Relaxed crystal structures

BaCu2 (P6/mmm), relaxed in r2SCAN+rVV10:
{"group": "P6/mmm", "cell": {"a": 4.328, "c": 4.441}, "sites": [["Ba", "1a", 0, 0, 0], ["Cu", "2d", "1/3", "2/3", 0.5]]}

Ba2Cu3 (R-3m), relaxed in r2SCAN+rVV10:
{"group": "R-3m", "cell": {"a": 4.366, "c": 51.36}, "sites": [["Ba", "6c", 0, 0, 0.0428], ["Ba", "6c", 0, 0, 0.1263], ["Cu", "6c", 0, 0, 0.3333], ["Cu", "6c", 0, 0, 0.4196], ["Cu", "6c", 0, 0, 0.247]]}

BaAu2 (P6/mmm), relaxed in optB86b-vdW:
{"group": "P6/mmm", "cell": {"a": 4.852, "c": 4.073}, "sites": [["Ba", "1a", 0, 0, 0], ["Au", "2d", "1/3", "2/3", 0.5]]}

BaPdCu (P-6m2), relaxed in LDA:
{"group": "P-6m2", "cell": {"a": 4.29, "c": 4.346}, "sites": [["Ba", "1a", 0, 0, 0], ["Cu", "1d", "1/3", "2/3", 0.5], ["Pd", "1f", "2/3", "1/3", 0.5]]}

BaPdCu (P-6m2), relaxed in r2SCAN+rVV10:
{"group": "P-6m2", "cell": {"a": 4.374, "c": 4.444}, "sites": [["Ba", "1a", 0, 0, 0], ["Cu", "1d", "1/3", "2/3", 0.5], ["Pd", "1f", "2/3", "1/3", 0.5]]}

Ba2PdCu (P63/mmc), relaxed in r2SCAN+rVV10:
{"group": "P6_3/mmc", "cell": {"a": 4.484, "c": 16.597}, "sites": [["Ba", "4f", "1/3", "2/3", 0.1276], ["Cu", "2b", 0, 0, 0.25], ["Pd", "2d", "1/3", "2/3", 0.75]]}

Ba3Pd2Cu2 (R-3m), relaxed in r2SCAN+rVV10:
{"group": "R-3m", "cell": {"a": 4.449, "c": 38.073}, "sites": [["Ba", "3a", 0, 0, 0], ["Ba", "6c", 0, 0, 0.1105], ["Pd", "6c", 0, 0, 0.2742], ["Cu", "6c", 0, 0, 0.3913]]}

Ba4Pd3Cu3 (R3m), relaxed in r2SCAN+rVV10:
{"group": "R3m", "cell": {"a": 4.426, "c": 51.287}, "sites": [["Ba", "3a", 0, 0, 0.0428], ["Ba", "3a", 0, 0, 0.9583], ["Ba", "3a", 0, 0, 0.1257], ["Ba", "3a", 0, 0, 0.8754], ["Cu", "3a", 0, 0, 0.3339], ["Pd", "3a", 0, 0, 0.6672], ["Pd", "3a", 0, 0, 0.4208], ["Pd", "3a", 0, 0, 0.2469], ["Cu", "3a", 0, 0, 0.7532], ["Cu", "3a", 0, 0, 0.5812]]}

Ba5Pd4Cu4 (R-3m), relaxed in r2SCAN+rVV10:
{"group": "R-3m", "cell": {"a": 4.412, "c": 64.733}, "sites": [["Ba", "3a", 0, 0, 0], ["Ba", "6c", 0, 0, 0.0675], ["Ba", "6c", 0, 0, 0.1336], ["Pd", "6c", 0, 0, 0.2301], ["Cu", "6c", 0, 0, 0.2993], ["Pd", "6c", 0, 0, 0.3674], ["Cu", "6c", 0, 0, 0.4357]]}

BaPdCu (Pmmm), no spin, relaxed in r2SCAN+rVV10:
{"group": "Pmmm", "cell": {"a": 4.363, "b": 7.62, "c": 4.432}, "sites": [["Ba", "1a", 0, 0, 0], ["Ba", "1f", 0.5, 0.5, 0], ["Pd", "2n", 0, 0.3232, 0.5], ["Cu", "2p", 0.5, 0.1587, 0.5]]}

Ba5Pd4Cu4 (Immm), relaxed in r2SCAN+rVV10:
{"group": "Immm", "cell": {"a": 4.471, "b": 34.279, "c": 4.418}, "sites": [["Ba", "2a", 0, 0, 0], ["Ba", "4h", 0, 0.1089, 0.5], ["Ba", "4g", 0, 0.2131, 0], ["Cu", "4g", 0, 0.4646, 0], ["Pd", "4h", 0, 0.4274, 0.5], ["Cu", "4h", 0, 0.3538, 0.5], ["Pd", "4g", 0, 0.3149, 0]]}

Ba5Pd4Cu4 (Pmma), relaxed in r2SCAN+rVV10:
{"group": "Pmma", "cell": {"a": 4.429, "b": 4.447, "c": 34.366}, "sites": [["Ba", "2f", 0.25, 0.5, 0.9446], ["Ba", "2f", 0.25, 0.5, 0.1629], ["Ba", "2f", 0.25, 0.5, 0.728], ["Ba", "2f", 0.25, 0.5, 0.3761], ["Ba", "2e", 0.25, 0, 0.5481], ["Cu", "2e", 0.25, 0, 0.0172], ["Cu", "2e", 0.25, 0, 0.0886], ["Cu", "2e", 0.25, 0, 0.8007], ["Cu", "2e", 0.25, 0, 0.3089], ["Pd", "2e", 0.25, 0, 0.8745], ["Pd", "2e", 0.25, 0, 0.2357], ["Pd", "2e", 0.25, 0, 0.6526], ["Pd", "2f", 0.25, 0.5, 0.4748]]}
